Relaxed crystal structures

LuV21Te22Se17S3 (Cm), relaxed in r2SCAN:
{"group": "Cm", "cell": {"a": 18.758, "b": 25.297, "c": 9.06, "beta": 133.61}, "sites": [["Lu", "2a", 0.4836, 0, 0.4922], ["V", "2a", 0.0145, 0, 0.0055], ["V", "4b", -0.0108, 0.1394, -0.0028], ["V", "4b", 0.0092, 0.2914, -0.0055], ["V", "4b", -0.0121, 0.4286, 0.0011], ["V", "2a", 0.6816, 0, 1.0034], ["V", "4b", 0.6713, 0.1463, 0.9894], ["V", "4b", 0.6537, 0.2956, 1.0136], ["V", "4b", 0.6696, 0.4242, 1.0125], ["V", "2a", 0.3359, 0, -0.0063], ["V", "4b", 0.3306, 0.1303, -0.0012], ["V", "4b", 0.3294, 0.2971, -0.0098], ["V", "4b", 0.3242, 0.4229, -0.0116], ["Te", "2a", 0.6368, 0, 0.2422], ["Te", "4b", 0.6438, 0.1396, 0.2591], ["Te", "4b", 0.6328, 0.285, 0.2702], ["Te", "4b", 0.6427, 0.4284, 0.2697], ["Te", "2a", 0.3539, 0, 0.7216], ["Te", "4b", 0.3545, 0.1423, 0.7325], ["Te", "4b", 0.3595, 0.284, 0.7415], ["Te", "4b", 0.3563, 0.4312, 0.7372], ["S", "2a", 0.2881, 0, 0.1873], ["Se", "4b", 0.2989, 0.1413, 0.2304], ["Te", "4b", 0.306, 0.2796, 0.2481], ["Te", "4b", 0.3143, 0.4268, 0.2692], ["Se", "2a", 0.6958, 0, 0.7558], ["Se", "4b", 0.6908, 0.1431, 0.7456], ["Te", "4b", 0.6987, 0.2871, 0.7796], ["Te", "4b", 0.6792, 0.4309, 0.7251], ["Se", "2a", 0.9447, 0, 0.1718], ["Se", "4b", 0.9622, 0.1407, 0.2312], ["Se", "4b", 0.9404, 0.2865, 0.1605], ["S", "4b", 0.9571, 0.432, 0.2184], ["Se", "2a", 0.0416, 0, 0.7832], ["Se", "4b", 0.0298, 0.1403, 0.7763], ["Se", "4b", 0.0408, 0.2829, 0.7783], ["Se", "4b", 0.043, 0.429, 0.7982]]}

LuV18Te23Se10S3 (Pm), relaxed in r2SCAN:
{"group": "Pm", "cell": {"a": 19.2, "b": 10.84, "c": 9.101, "beta": 133.94}, "sites": [["Lu", "1a", 0.4735, 0, 0.4789], ["V", "1a", 0.0021, 0, -0.001], ["V", "2c", 0.0013, 0.3389, -0.0007], ["V", "1b", 0.5, 0.5, 0.0068], ["V", "2c", 0.4904, 0.1543, 1.01], ["V", "1a", 0.6551, 0, 1.0037], ["V", "2c", 0.6526, 0.3421, 0.9885], ["V", "1b", 0.1553, 0.5, 0.0143], ["V", "2c", 0.1546, 0.1733, 1.0083], ["V", "1a", 0.331, 0, 0.9901], ["V", "2c", 0.3511, 0.3176, 0.0167], ["V", "1b", 0.8468, 0.5, -0.01], ["V", "2c", 0.8506, 0.1802, -0.007], ["Te", "1a", 0.6408, 0, 0.2767], ["Te", "2c", 0.6351, 0.3271, 0.2568], ["Te", "1b", 0.1433, 0.5, 0.2837], ["Te", "2c", 0.1401, 0.1679, 0.2732], ["Te", "1a", 0.3485, 0, 0.7216], ["Te", "2c", 0.3588, 0.3307, 0.7395], ["Te", "1b", 0.8578, 0.5, 0.7184], ["Te", "2c", 0.8616, 0.1694, 0.7239], ["S", "1a", 0.2816, 0, 0.1823], ["Te", "2c", 0.3055, 0.3327, 0.2462], ["Te", "1b", 0.805, 0.5, 0.2306], ["Te", "2c", 0.8025, 0.1705, 0.2227], ["Te", "1a", 0.7007, 0, 0.7701], ["Te", "2c", 0.6951, 0.3354, 0.7536], ["Te", "1b", 0.2079, 0.5, 0.7966], ["Te", "2c", 0.1891, 0.173, 0.7556], ["Se", "1a", 0.9574, 0, 0.2035], ["Se", "2c", 0.9683, 0.3381, 0.2265], ["Se", "1b", 0.4626, 0.5, 0.2201], ["S", "2c", 0.458, 0.1556, 0.2227], ["Se", "1a", 0.0386, 0, 0.784], ["Se", "2c", 0.0358, 0.3361, 0.7778], ["Se", "1b", 0.5284, 0.5, 0.7665], ["Se", "2c", 0.5302, 0.1675, 0.7817]]}
